Relaxed structures from a DFT study of interstitial C at the coincidence interface of NiAl(110) with bcc Ta(110)

They can include metastable forms and reference structures, such as a clean host or a free molecule. Learned potentials proposed many of the starting structures, and made any amorphous part.

A slab (Al48CNi48Ta36), relaxed in r2SCAN with the first 21 atoms held:
133
Lattice="8.5906 0 0 2.8635 8.0993 0 0 0 36.48" pbc="T T F"
Ta 1.503 1.775 13.38
Ta 4.367 1.775 13.38
Ta 7.23 1.775 13.38
Ta 3.086 4.408 13.448
Ta 5.95 4.408 13.448
Ta 8.814 4.408 13.448
Ta 4.67 7.041 13.38
Ta 7.533 7.041 13.38
Ta 10.397 7.041 13.38
Ni 1.654 0.359 15.676
Ni 4.518 0.359 15.676
Ni 7.381 0.359 15.676
Al 3.048 2.416 15.734
Al 5.911 2.416 15.734
Al 8.775 2.416 15.734
Ni 1.654 4.408 15.704
Ni 4.518 4.408 15.704
Ni 7.382 4.408 15.704
Al 3.125 6.4 15.734
Al 5.989 6.4 15.734
Al 8.852 6.4 15.734
C 1.174 1.711 6.196
Ta 8.565 0.067 6.403
Ta 2.374 3.354 6.398
Ta 2.951 0.432 6.499
Ta 5.825 0.356 6.468
Ta 7.986 2.982 6.494
Ta 5.112 3.058 6.467
Ta 4.148 5.707 6.483
Ta 6.9 5.773 6.453
Ta 9.658 5.834 6.49
Ta 1.187 1.713 8.649
Ta 4.051 1.729 8.729
Ta 6.914 1.691 8.73
Ta 5.983 4.408 8.732
Ta 8.828 4.422 8.73
Ta 4.96 7.105 8.743
Ta 7.805 7.119 8.747
Ta 3.127 4.441 8.798
Ta 10.657 7.083 8.816
Ta 2.165 3.065 11.036
Ta 5.035 3.077 11.047
Ta 7.907 3.071 11.032
Ta 0.221 0.371 11.087
Ta 3.073 0.365 11.08
Ta 5.938 0.364 11.102
Ta 4.005 5.746 11.057
Ta 6.87 5.739 11.051
Ta 9.727 5.737 11.062
Al 0.223 0.358 17.729
Al 3.086 0.358 17.729
Al 5.95 0.358 17.729
Ni 1.644 2.361 17.746
Ni 4.508 2.36 17.747
Ni 7.372 2.36 17.746
Al 3.086 4.408 17.749
Al 5.95 4.408 17.749
Al 8.813 4.408 17.749
Ni 4.528 6.456 17.746
Ni 7.392 6.456 17.746
Ni 10.255 6.456 17.746
Ni 1.654 0.358 19.766
Ni 4.518 0.358 19.767
Ni 7.382 0.357 19.766
Al 3.083 2.383 19.771
Al 5.947 2.383 19.771
Al 8.81 2.383 19.771
Ni 1.654 4.407 19.775
Ni 4.518 4.407 19.775
Ni 7.381 4.407 19.775
Al 3.089 6.432 19.771
Al 5.952 6.432 19.771
Al 8.816 6.432 19.771
Al 0.222 0.357 21.793
Al 3.086 0.358 21.793
Al 5.95 0.358 21.793
Ni 1.654 2.378 21.795
Ni 4.517 2.378 21.795
Ni 7.381 2.378 21.795
Al 3.086 4.407 21.798
Al 5.95 4.407 21.798
Al 8.813 4.407 21.798
Ni 4.518 6.436 21.796
Ni 7.382 6.436 21.795
Ni 10.245 6.436 21.795
Ni 1.654 0.358 23.816
Ni 4.518 0.358 23.816
Ni 7.381 0.358 23.816
Al 3.086 2.383 23.823
Al 5.949 2.383 23.823
Al 8.813 2.383 23.823
Ni 1.654 4.407 23.824
Ni 4.518 4.407 23.824
Ni 7.381 4.407 23.824
Al 3.086 6.432 23.823
Al 5.95 6.432 23.823
Al 8.813 6.432 23.823
Al 0.222 0.357 25.84
Al 3.086 0.357 25.84
Al 5.949 0.357 25.84
Al 3.086 4.407 25.843
Al 5.949 4.407 25.843
Al 8.813 4.407 25.843
Ni 1.654 2.382 25.86
Ni 4.518 2.382 25.86
Ni 7.381 2.382 25.86
Ni 4.518 6.432 25.86
Ni 7.381 6.432 25.86
Ni 10.245 6.432 25.86
Ni 1.654 0.357 27.851
Ni 4.518 0.357 27.851
Ni 7.381 0.357 27.851
Al 3.086 2.382 27.878
Al 5.949 2.382 27.878
Al 8.813 2.382 27.878
Ni 1.654 4.407 27.855
Ni 4.518 4.407 27.855
Ni 7.381 4.407 27.855
Al 3.086 6.432 27.878
Al 5.949 6.432 27.878
Al 8.813 6.432 27.878
Ni 1.654 2.382 29.791
Ni 4.518 2.382 29.791
Ni 7.381 2.382 29.791
Ni 4.518 6.431 29.791
Ni 7.381 6.431 29.791
Ni 10.245 6.431 29.791
Al 0.222 0.357 29.973
Al 3.086 0.357 29.973
Al 5.949 0.357 29.973
Al 3.086 4.407 29.974
Al 5.949 4.407 29.974
Al 8.813 4.407 29.974
